Relaxed structures from a DFT study of F on O's site in a stack of amorphous SiO2 between TiN(001) electrodes with 1.7 more O per nm²

They can include metastable forms and reference structures, such as a clean host or a free molecule. Learned potentials proposed many of the starting structures, and made any amorphous part.

A periodic cell (FN65O91Si44Ti65, net moment 1 μB), relaxed in HSE06:
266
Lattice="10.79 0 0 0 10.79 0 -0.142 -1.2255 29.3194" pbc="T T T"
Ti 6.99 5.794 0.018
Ti 0.325 6.476 0.023
Ti 6.242 9.753 0.037
N 1.535 0.206 0.147
N 3.224 2.692 0.071
Ti 9.597 3.92 0.122
N 0.767 4.341 0.097
N 4.89 5.167 0.082
N 2.381 6.913 0.055
Ti 4.36 7.34 0.088
N 3.966 9.329 0.077
N 8.253 10.193 0.075
Ti 3.626 0.556 0.152
N 5.743 1.039 0.157
Ti 7.784 1.377 0.17
N 9.928 1.869 0.153
Ti 1.218 2.3 0.239
Ti 2.806 4.747 0.212
N 9.01 6.042 0.189
N 6.591 7.72 0.156
N 10.687 8.53 0.173
Ti 8.652 8.161 0.259
Ti 10.268 10.619 0.288
N 5.331 3.126 2.147
N 6.978 5.608 2.13
N 4.476 7.256 2.146
Ti 1.621 0.138 2.232
N 3.666 0.63 2.165
Ti 5.705 1.046 2.182
N 7.797 1.477 2.181
N 1.18 2.289 2.183
Ti 3.309 2.704 2.176
N 9.444 3.951 2.153
Ti 0.689 4.407 2.225
N 2.826 4.787 2.163
Ti 4.956 5.19 2.156
Ti 9.023 5.976 2.227
N 0.327 6.437 2.167
Ti 2.416 6.922 2.209
Ti 6.508 7.645 2.226
N 8.638 8.104 2.215
N 1.986 8.928 2.197
Ti 4.021 9.341 2.186
N 6.131 9.761 2.165
Ti 8.194 10.208 2.227
N 10.291 10.595 2.228
Ti 9.872 1.925 2.258
Ti 7.381 3.545 2.307
Ti -0.001 8.487 2.259
Ti 3.688 0.645 4.201
Ti 2.829 4.758 4.236
Ti 6.955 5.641 4.246
N 1.588 0.21 4.305
N 5.723 1.036 4.279
Ti 7.781 1.407 4.328
N 9.888 1.876 4.326
N 3.247 2.695 4.278
Ti 5.259 3.14 4.335
N 7.397 3.547 4.299
Ti 9.507 3.952 4.251
N 0.758 4.373 4.312
N 4.897 5.202 4.26
N 9.057 6.026 4.31
Ti 0.35 6.46 4.282
N 2.397 6.875 4.298
Ti 4.454 7.26 4.282
N 6.547 7.695 4.299
N 10.723 8.5 4.307
N 4.067 9.35 4.299
Ti 6.189 9.735 4.278
N 8.216 10.17 4.319
Ti 10.257 10.553 4.284
Ti 1.228 2.29 4.352
Ti 8.637 8.136 4.353
Ti 1.98 8.957 4.414
Ti 9.86 1.897 6.333
N 10.29 -0.208 6.433
Ti 1.647 0.192 6.396
N 3.678 0.655 6.433
Ti 5.746 1.055 6.393
N 7.805 1.467 6.416
N 1.154 2.288 6.378
Ti 3.212 2.671 6.354
N 5.33 3.132 6.385
Ti 7.462 3.581 6.376
Ti 0.671 4.384 6.403
N 2.827 4.78 6.409
Ti 4.962 5.206 6.374
N 6.976 5.613 6.446
Ti 9.008 5.959 6.384
Ti 2.446 6.887 6.37
N 4.485 7.274 6.414
Ti 6.529 7.651 6.376
N 8.639 8.077 6.401
Ti 10.74 8.487 6.392
N 2.011 8.925 6.446
Ti 4.076 9.387 6.394
N 6.159 9.758 6.415
Ti 8.191 10.165 6.387
N 9.473 3.932 6.467
N 0.337 6.43 6.455
Ti 5.282 3.164 8.34
Ti 7.754 1.426 8.391
Ti 1.302 2.273 8.36
N 3.255 2.749 8.39
N 0.739 4.311 8.415
Ti 2.852 4.769 8.394
Ti 4.488 7.238 8.419
N 6.546 7.677 8.43
Ti 8.633 8.074 8.369
Ti 2.025 8.982 8.42
Ti 10.248 10.423 8.432
N 1.61 0.205 8.472
N 5.756 1.066 8.506
N 7.403 3.553 8.49
N 4.893 5.22 8.521
N 9.044 6.024 8.524
N 2.459 6.853 8.459
N 10.714 8.485 8.542
N 4.081 9.41 8.472
N 8.239 10.167 8.468
Ti 0.387 6.46 8.624
Ti 6.162 9.757 8.563
Ti 3.751 0.735 8.715
Ti 9.4 4.122 8.805
Ti 6.922 5.656 8.758
N 9.834 1.763 9.005
O 0.675 6.087 10.433
O 6.355 9.6 10.413
O 1.174 2.111 10.493
O 3.662 1.442 10.56
Si 10.455 1.466 10.568
O 6.883 5.868 10.616
O 10.533 -0.208 10.667
O 9.368 4.145 10.691
O 2.677 4.117 10.847
O 4.189 8.047 10.918
O 1.796 8.783 10.961
Si 2.629 2.473 11.208
Si 1.56 5.231 11.445
Si 5.477 8.927 11.522
Si 0.695 9.728 11.706
O 8.576 7.562 11.824
Si 2.874 7.881 11.866
O 9.889 2.025 11.97
Si 7.207 6.657 11.963
Si 9.915 3.667 12.127
O 2.473 6.36 12.178
O 0.602 4.32 12.373
O 6.133 7.764 12.412
O 1.455 0.056 12.526
O 4.994 10.091 12.533
O 10.712 8.754 12.687
O 2.54 2.312 12.833
Si 9.414 7.95 13.155
O 7.34 5.735 13.29
O 3.111 8.561 13.323
O 9.14 3.961 13.515
Si 2.082 0.997 13.668
O 9.791 6.534 13.85
Si 4.151 9.714 13.849
Si 8.667 5.373 14.134
O 8.652 8.901 14.226
O 3.34 0.231 14.335
O 0.958 1.208 14.801
O 5.127 9.182 15.001
O 8.408 5.393 15.727
Si 8.866 9.19 15.816
O 10.187 -0.638 16.018
Si 0.529 0.542 16.223
O 7.387 9.716 16.366
O 9.306 7.79 16.496
Si 5.772 9.34 16.472
O 1.984 0.214 16.937
Si 9.175 6.23 16.897
O 10.51 1.643 17.066
O 4.736 -0.385 17.216
O 10.54 5.414 17.219
O 5.698 7.881 17.192
F 1.628 7.341 17.593
Si 3.259 -0.121 17.909
O 8.378 6.259 18.294
Si 10.294 1.936 18.63
Si 0.404 4.921 18.647
O 2.819 9.318 18.637
Si 5.442 7.274 18.673
Si 2.492 7.79 18.827
O 0.198 3.345 18.921
O 5.988 5.755 18.885
O 3.865 6.987 18.89
O 8.728 1.946 19.028
O 3.449 0.882 19.191
O 0.273 0.778 19.446
O 5.991 8.468 19.654
O 6.69 0.42 19.761
Si 8.836 6.197 19.845
O 6.545 3.116 19.861
O 10.343 5.622 19.868
Si 7.504 1.802 20.078
Si 6.35 4.723 20.099
O 1.678 7.61 20.195
O 8.819 7.665 20.462
Si 6.177 9.845 20.521
O 7.789 5.245 20.639
Si 3.436 0.454 20.783
Si 0.4 0.199 20.946
O 2.291 5.091 20.913
O 4.684 -0.572 21.079
O 5.13 4.923 21.131
O 10.094 9.808 21.077
O 1.968 -0.177 21.167
Si 1.891 6.614 21.442
Si 8.875 8.848 21.542
O 8.099 1.682 21.599
O 7.387 9.518 21.575
O 3.642 1.752 21.732
Si 3.697 5.158 21.8
O -0.075 1.321 22.01
O 3.352 6.716 22.227
O 0.655 6.815 22.413
Si 9.287 1.621 22.715
O 3.576 4.105 22.99
O 9.294 8.279 22.995
Si 3.653 2.505 23.163
O 9.227 5.713 23.158
O 9.444 3.078 23.377
Si 10.187 6.99 23.4
O 7.091 4.107 23.754
O 9.035 0.497 23.888
O 5.105 2.243 23.874
Si 8.684 4.398 23.904
O 2.315 2.139 23.999
Si 6.112 3.2 24.7
O 0.011 7.184 24.887
O 1.816 9.192 25.074
O 3.872 0.154 25.158
Si 1.408 2.182 25.329
Si 9.686 0.2 25.371
O 0.28 1.04 25.369
O 9.07 4.677 25.441
O 5.143 4.205 25.525
O 0.666 3.579 25.592
O 4.187 8.262 25.557
O 7.107 2.431 25.714
O 6.321 6.62 25.662
Si 3.246 9.54 25.709
Si 0.561 8.417 25.79
O 10.11 9.481 25.79
O 8.632 0.619 26.539
Si 10.201 4.151 26.453
Si 5.806 5.294 26.494
Si 5.315 7.605 26.488
Si 3.706 0.922 26.624
O 2.421 1.913 26.579
Si 7.972 2.051 27.029
O 1.168 7.973 27.222
O 3.24 -0.578 27.272
O 4.94 1.611 27.309
O 9.391 2.936 27.257
O 4.648 6.233 27.286
O 6.873 4.635 27.448
O -0.045 5.215 27.482
O 5.996 8.628 27.461
N 7.397 2.046 28.661
Ti 1.673 7.739 29.02
Ti 5.074 1.865 29.21

A periodic cell (FN65O91Si44Ti65), relaxed in HSE06:
266
Lattice="10.79 0 0 0 10.79 0 -0.142 -1.2255 29.3194" pbc="T T T"
Ti 6.994 5.786 0.025
Ti 0.337 6.478 0.035
Ti 6.239 9.748 0.044
N 3.229 2.695 0.053
Ti 9.616 3.925 0.142
N 0.78 4.341 0.102
N 4.896 5.172 0.074
N 2.391 6.906 0.059
Ti 4.387 7.328 0.104
N 6.592 7.713 0.142
N 3.986 9.33 0.077
N 8.258 10.191 0.075
N 1.544 0.215 0.151
Ti 3.638 0.556 0.162
N 5.75 1.037 0.15
Ti 7.786 1.369 0.179
N 9.94 1.866 0.152
Ti 1.232 2.293 0.249
Ti 2.814 4.761 0.215
N 9.025 6.04 0.172
N 10.687 8.525 0.17
Ti 8.657 8.155 0.259
Ti 10.277 10.618 0.289
N 5.338 3.126 2.144
N 6.983 5.608 2.13
Ti 1.626 0.145 2.234
N 3.669 0.631 2.17
Ti 5.705 1.037 2.186
N 7.8 1.474 2.182
N 1.185 2.29 2.191
Ti 3.316 2.706 2.167
N 9.448 3.949 2.161
Ti 0.694 4.404 2.228
N 2.833 4.786 2.167
Ti 4.962 5.194 2.16
Ti 9.025 5.975 2.221
N 0.331 6.436 2.169
Ti 2.425 6.918 2.203
N 4.481 7.256 2.155
Ti 6.514 7.646 2.218
N 8.641 8.1 2.217
N 1.986 8.928 2.172
Ti 4.031 9.341 2.186
N 6.136 9.758 2.164
Ti 8.194 10.204 2.227
N 10.292 10.593 2.228
Ti 9.879 1.922 2.255
Ti 7.382 3.544 2.3
Ti -0.011 8.482 2.255
Ti 3.686 0.643 4.206
Ti 9.506 3.956 4.249
Ti 2.829 4.761 4.244
Ti 6.957 5.635 4.249
N 1.587 0.208 4.303
N 5.723 1.036 4.276
Ti 7.781 1.413 4.322
N 9.887 1.877 4.325
Ti 1.226 2.287 4.349
N 3.245 2.695 4.275
Ti 5.258 3.135 4.319
N 7.396 3.546 4.295
N 0.756 4.372 4.31
N 4.897 5.2 4.255
N 9.057 6.024 4.306
Ti 0.346 6.458 4.285
N 2.396 6.874 4.293
Ti 4.455 7.261 4.282
N 6.548 7.693 4.297
Ti 8.641 8.129 4.343
N 10.722 8.498 4.303
N 4.065 9.349 4.294
Ti 6.189 9.737 4.283
N 8.215 10.169 4.316
Ti 10.256 10.552 4.288
Ti 1.974 8.95 4.399
Ti 9.859 1.897 6.333
N 10.284 -0.21 6.424
Ti 1.639 0.198 6.389
N 3.671 0.653 6.434
Ti 5.739 1.049 6.388
N 7.801 1.464 6.412
N 1.15 2.287 6.374
Ti 3.203 2.672 6.355
N 5.322 3.131 6.378
Ti 7.454 3.575 6.372
Ti 0.674 4.378 6.4
N 2.821 4.779 6.397
Ti 4.95 5.213 6.37
N 6.97 5.612 6.445
Ti 9 5.96 6.387
N 0.332 6.43 6.449
Ti 2.445 6.884 6.367
N 4.481 7.274 6.4
Ti 6.519 7.659 6.376
N 8.632 8.078 6.395
Ti 10.732 8.486 6.385
N 2.005 8.926 6.433
Ti 4.077 9.379 6.387
N 6.151 9.756 6.413
Ti 8.183 10.163 6.383
N 9.466 3.933 6.466
Ti 5.273 3.158 8.335
Ti 7.736 1.431 8.385
Ti 1.293 2.275 8.354
N 3.246 2.747 8.392
N 0.729 4.31 8.415
Ti 2.852 4.772 8.38
Ti 4.475 7.245 8.402
N 6.539 7.677 8.433
Ti 8.626 8.068 8.365
Ti 2.011 8.977 8.405
Ti 10.24 10.421 8.417
N 1.595 0.203 8.469
N 5.746 1.068 8.507
N 7.392 3.549 8.48
N 4.882 5.214 8.519
N 9.036 6.026 8.522
N 2.448 6.856 8.46
N 10.706 8.485 8.536
N 4.068 9.405 8.47
Ti 6.159 9.756 8.549
N 8.229 10.166 8.469
Ti 0.385 6.463 8.604
Ti 3.744 0.726 8.686
Ti 6.895 5.644 8.714
Ti 9.393 4.129 8.769
N 9.82 1.767 8.992
O 0.662 6.086 10.434
O 6.318 9.61 10.424
O 1.155 2.105 10.5
O 3.648 1.428 10.571
Si 10.429 1.475 10.552
O 6.825 5.833 10.608
O 10.497 -0.199 10.665
O 9.346 4.152 10.681
O 2.662 4.108 10.861
O 4.129 8.059 10.928
O 1.721 8.765 10.975
Si 2.616 2.463 11.197
Si 1.537 5.218 11.435
Si 5.429 8.927 11.511
Si 0.638 9.733 11.703
O 8.52 7.54 11.787
Si 7.141 6.639 11.93
Si 2.81 7.865 11.854
O 9.866 2.026 11.966
Si 9.893 3.671 12.101
O 2.444 6.343 12.193
O 0.578 4.319 12.38
O 6.084 7.758 12.401
O 4.934 10.078 12.544
O 1.404 0.041 12.551
O 10.619 8.802 12.704
O 2.515 2.303 12.837
Si 9.328 7.966 13.111
O 7.292 5.746 13.291
O 3.008 8.557 13.318
O 9.118 3.973 13.501
Si 2.039 1.001 13.66
Si 4.052 9.696 13.821
O 9.729 6.577 13.858
Si 8.633 5.381 14.097
O 8.505 8.909 14.165
O 3.275 0.216 14.364
O 0.921 1.23 14.816
O 4.998 9.107 14.983
O 8.419 5.386 15.715
Si 8.721 9.223 15.733
O 10.019 -0.582 15.942
Si 0.401 0.536 16.175
O 7.238 9.687 16.345
Si 5.645 9.246 16.427
O 9.205 7.862 16.452
Si 9.19 6.299 16.805
O 1.808 0.087 16.954
O 10.405 1.638 17.049
O 10.663 5.658 17.081
O 5.59 7.764 17.141
O 4.583 -0.542 17.243
Si 3.1 -0.226 17.874
O 8.473 6.261 18.256
F 1.935 4.971 18.394
Si 0.376 4.993 18.468
Si 10.117 2.012 18.575
Si 5.64 7.275 18.669
O 2.643 9.24 18.72
O 10.598 3.524 18.753
O 6.081 5.74 18.904
O 8.564 1.861 19.027
O 3.37 0.867 19.106
O 4.217 7.311 19.443
O 6.397 8.556 19.401
O 0.218 1.013 19.473
O 10.577 5.854 19.719
Si 9.004 6.246 19.783
O 6.459 0.521 19.938
O 6.509 3.185 20.017
Si 3.343 8.519 19.954
Si 7.429 1.847 20.181
Si 6.491 4.809 20.194
Si 6.267 9.789 20.415
O 8.875 7.685 20.45
O 8.018 5.216 20.562
O 4.423 9.778 20.642
Si 3.347 0.449 20.673
Si 0.303 0.32 20.92
O 2.607 5.426 20.985
O 10.014 9.911 20.978
O 1.882 -0.074 21.092
O 2.324 8.096 21.082
O 5.407 5.233 21.312
Si 8.908 8.864 21.53
O 8.089 1.67 21.646
O 7.366 9.489 21.568
O 3.926 1.38 21.809
Si 2.169 6.711 21.916
Si 3.931 5.185 21.953
O -0.098 1.362 22.064
O 0.71 6.717 22.518
O 3.743 3.809 22.686
Si 9.268 1.653 22.79
O 3.506 6.495 22.869
O 9.402 8.322 22.954
Si 3.788 2.297 23.181
O 9.184 5.772 23.182
O 9.435 3.132 23.369
Si 10.205 6.992 23.461
O 7.093 4.118 23.782
O 9.016 0.509 23.919
O 2.379 2.089 23.937
O 5.214 2.147 23.932
Si 8.678 4.441 23.948
Si 6.157 3.181 24.757
O -0.005 7.193 24.939
O 3.878 0.134 25.145
O 1.825 9.169 25.061
O 0.318 1.025 25.292
Si 1.452 2.164 25.285
Si 9.715 0.202 25.399
O 0.692 3.558 25.514
O 5.134 4.179 25.511
O 9.123 4.703 25.457
O 4.196 8.257 25.544
O 6.303 6.596 25.641
O 7.189 2.436 25.724
Si 3.249 9.525 25.723
Si 0.587 8.42 25.849
O 10.133 9.484 25.795
O 2.459 1.914 26.526
Si 10.266 4.14 26.451
Si 5.79 5.28 26.499
Si 5.315 7.591 26.488
O 8.678 0.622 26.561
Si 3.739 0.912 26.627
Si 8.024 2.058 27.066
O 9.453 2.927 27.238
O 3.244 -0.578 27.263
O 4.975 1.605 27.285
O 4.635 6.221 27.27
O 1.203 7.991 27.253
O 6.869 4.616 27.426
O 6.006 8.617 27.444
O 0.047 5.194 27.46
N 7.431 2.058 28.669
Ti 1.704 7.724 29.113
Ti 5.071 1.868 29.238

A periodic cell (FN65O91Si44Ti65, net moment 0.7 μB), relaxed in HSE06:
266
Lattice="10.79 0 0 0 10.79 0 -0.142 -1.2255 29.3194" pbc="T T T"
Ti 6.991 5.794 0.016
Ti 0.325 6.476 0.023
Ti 6.241 9.752 0.036
N 1.535 0.206 0.147
N 3.222 2.692 0.07
Ti 9.597 3.919 0.121
N 0.767 4.341 0.095
N 4.889 5.167 0.082
N 2.38 6.913 0.054
Ti 4.361 7.339 0.09
N 3.966 9.329 0.076
N 8.252 10.192 0.076
Ti 3.626 0.554 0.152
N 5.742 1.038 0.157
Ti 7.783 1.375 0.169
N 9.928 1.868 0.152
Ti 1.218 2.299 0.237
Ti 2.804 4.748 0.21
N 9.01 6.042 0.189
N 6.591 7.719 0.155
N 10.687 8.531 0.173
Ti 8.652 8.161 0.259
Ti 10.268 10.619 0.288
N 5.332 3.126 2.149
N 6.978 5.608 2.129
N 4.476 7.256 2.146
Ti 1.621 0.138 2.232
N 3.666 0.629 2.164
Ti 5.704 1.045 2.182
N 7.797 1.476 2.18
N 1.18 2.289 2.182
Ti 3.309 2.705 2.174
N 9.444 3.95 2.153
Ti 0.689 4.406 2.224
N 2.826 4.787 2.162
Ti 4.956 5.191 2.156
Ti 9.022 5.975 2.227
N 0.327 6.436 2.166
Ti 2.417 6.921 2.208
Ti 6.508 7.645 2.226
N 8.639 8.103 2.214
N 1.986 8.927 2.196
Ti 4.021 9.339 2.186
N 6.131 9.761 2.165
Ti 8.194 10.208 2.227
N 10.291 10.595 2.228
Ti 9.871 1.925 2.258
Ti 7.382 3.545 2.306
Ti -0.001 8.486 2.258
Ti 3.689 0.644 4.2
Ti 2.83 4.756 4.236
Ti 6.955 5.64 4.247
N 1.588 0.21 4.305
N 5.724 1.036 4.278
Ti 7.781 1.407 4.327
N 9.888 1.875 4.326
N 3.248 2.693 4.276
Ti 5.259 3.139 4.337
N 7.397 3.547 4.298
Ti 9.508 3.951 4.25
N 0.758 4.372 4.311
N 4.897 5.201 4.26
N 9.058 6.025 4.309
Ti 0.351 6.46 4.28
N 2.397 6.875 4.298
Ti 4.454 7.26 4.277
N 6.547 7.694 4.299
N 10.723 8.499 4.306
N 4.067 9.35 4.299
Ti 6.19 9.734 4.279
N 8.217 10.17 4.318
Ti 10.257 10.553 4.283
Ti 1.228 2.289 4.351
Ti 8.637 8.135 4.351
Ti 1.98 8.956 4.413
Ti 9.861 1.897 6.332
N 10.291 -0.209 6.432
Ti 1.648 0.19 6.396
N 3.678 0.654 6.433
Ti 5.746 1.055 6.393
N 7.806 1.466 6.415
N 1.154 2.287 6.377
Ti 3.211 2.67 6.353
N 5.33 3.131 6.386
Ti 7.462 3.58 6.375
Ti 0.672 4.385 6.402
N 2.828 4.78 6.408
Ti 4.962 5.205 6.373
N 6.977 5.612 6.446
Ti 9.009 5.958 6.384
Ti 2.447 6.887 6.371
N 4.486 7.272 6.413
Ti 6.529 7.65 6.376
N 8.639 8.077 6.4
Ti 10.741 8.486 6.392
N 2.012 8.924 6.445
Ti 4.076 9.385 6.393
N 6.159 9.757 6.414
Ti 8.191 10.165 6.386
N 9.474 3.931 6.465
N 0.338 6.43 6.454
Ti 5.283 3.163 8.341
Ti 7.754 1.427 8.39
Ti 1.302 2.272 8.358
N 3.255 2.748 8.389
N 0.738 4.31 8.413
Ti 2.854 4.768 8.393
Ti 4.489 7.238 8.42
N 6.546 7.676 8.429
Ti 8.634 8.072 8.368
Ti 2.026 8.981 8.419
Ti 10.248 10.422 8.431
N 1.611 0.205 8.472
N 5.757 1.065 8.505
N 7.403 3.551 8.489
N 4.894 5.22 8.521
N 9.046 6.024 8.523
N 2.46 6.852 8.459
N 10.714 8.484 8.541
N 4.082 9.409 8.472
N 8.24 10.166 8.467
Ti 0.387 6.46 8.624
Ti 6.164 9.756 8.562
Ti 3.752 0.735 8.714
Ti 9.402 4.122 8.803
Ti 6.922 5.654 8.755
N 9.836 1.762 9.004
O 0.676 6.087 10.433
O 6.356 9.599 10.412
O 1.175 2.11 10.492
O 3.664 1.443 10.559
Si 10.457 1.465 10.567
O 6.887 5.868 10.614
O 10.534 -0.209 10.665
O 9.37 4.144 10.689
O 2.678 4.118 10.845
O 4.189 8.046 10.916
O 1.795 8.78 10.96
Si 2.63 2.473 11.208
Si 1.561 5.231 11.444
Si 5.478 8.926 11.521
Si 0.697 9.728 11.705
O 8.578 7.564 11.823
Si 2.875 7.88 11.866
O 9.89 2.023 11.969
Si 7.209 6.657 11.961
Si 9.916 3.666 12.125
O 2.474 6.359 12.178
O 0.604 4.319 12.372
O 6.133 7.763 12.41
O 1.461 0.056 12.521
O 4.995 10.09 12.531
O 10.712 8.759 12.69
O 2.541 2.312 12.833
Si 9.416 7.95 13.155
O 7.343 5.736 13.288
O 3.113 8.561 13.322
O 9.143 3.96 13.514
Si 2.082 0.997 13.666
O 9.795 6.533 13.847
Si 4.152 9.714 13.848
Si 8.671 5.373 14.132
O 8.652 8.897 14.228
O 3.341 0.231 14.334
O 0.956 1.205 14.797
O 5.13 9.185 15
O 8.412 5.393 15.725
Si 8.869 9.187 15.817
O 10.189 -0.64 16.017
Si 0.529 0.542 16.221
O 7.389 9.713 16.367
O 9.31 7.788 16.497
Si 5.773 9.34 16.472
O 1.987 0.222 16.934
Si 9.177 6.227 16.898
O 10.508 1.641 17.064
O 4.737 -0.387 17.216
O 10.54 5.409 17.221
O 5.699 7.88 17.19
F 1.623 7.338 17.589
Si 3.259 -0.121 17.907
O 8.378 6.256 18.294
Si 10.296 1.934 18.63
Si 0.407 4.917 18.649
O 2.809 9.316 18.625
Si 5.44 7.274 18.671
Si 2.489 7.787 18.822
O 0.21 3.34 18.919
O 5.988 5.756 18.887
O 3.863 6.986 18.883
O 8.731 1.95 19.03
O 3.45 0.878 19.191
O 0.272 0.773 19.444
O 5.986 8.471 19.652
O 6.691 0.421 19.76
Si 8.836 6.194 19.845
O 6.547 3.118 19.861
O 10.34 5.613 19.869
Si 7.506 1.803 20.078
Si 6.348 4.724 20.101
O 1.678 7.609 20.192
O 8.824 7.663 20.459
Si 6.177 9.846 20.52
O 7.786 5.248 20.642
Si 3.437 0.454 20.784
Si 0.4 0.197 20.945
O 2.289 5.091 20.914
O 4.685 -0.569 21.082
O 5.127 4.92 21.131
O 10.095 9.806 21.081
O 1.969 -0.178 21.166
Si 1.89 6.615 21.44
Si 8.875 8.845 21.54
O 8.098 1.681 21.599
O 7.388 9.516 21.572
O 3.64 1.754 21.732
Si 3.695 5.158 21.801
O -0.075 1.322 22.007
O 3.351 6.716 22.225
O 0.656 6.82 22.412
Si 9.288 1.619 22.714
O 3.575 4.106 22.993
O 9.289 8.275 22.994
Si 3.652 2.505 23.163
O 9.232 5.709 23.157
O 9.444 3.075 23.379
Si 10.187 6.988 23.399
O 7.091 4.107 23.754
O 9.037 0.495 23.887
O 5.105 2.243 23.873
Si 8.684 4.397 23.904
O 2.314 2.139 23.999
Si 6.112 3.2 24.699
O 0.01 7.183 24.886
O 1.815 9.191 25.074
O 3.87 0.154 25.158
Si 1.408 2.182 25.33
Si 9.686 0.199 25.371
O 0.28 1.039 25.371
O 9.069 4.677 25.441
O 5.143 4.204 25.525
O 0.665 3.579 25.592
O 4.186 8.262 25.557
O 7.107 2.43 25.713
O 6.32 6.62 25.661
Si 3.245 9.54 25.709
Si 0.56 8.416 25.79
O 10.111 9.48 25.791
O 8.631 0.618 26.538
Si 10.201 4.151 26.453
Si 5.805 5.293 26.494
Si 5.314 7.604 26.488
Si 3.706 0.921 26.624
O 2.421 1.913 26.579
Si 7.971 2.05 27.029
O 1.169 7.97 27.222
O 3.239 -0.578 27.272
O 4.94 1.61 27.308
O 9.39 2.935 27.256
O 4.648 6.232 27.285
O 6.873 4.635 27.447
O -0.047 5.215 27.481
O 5.996 8.627 27.46
N 7.398 2.045 28.66
Ti 1.673 7.739 29.019
Ti 5.072 1.865 29.211
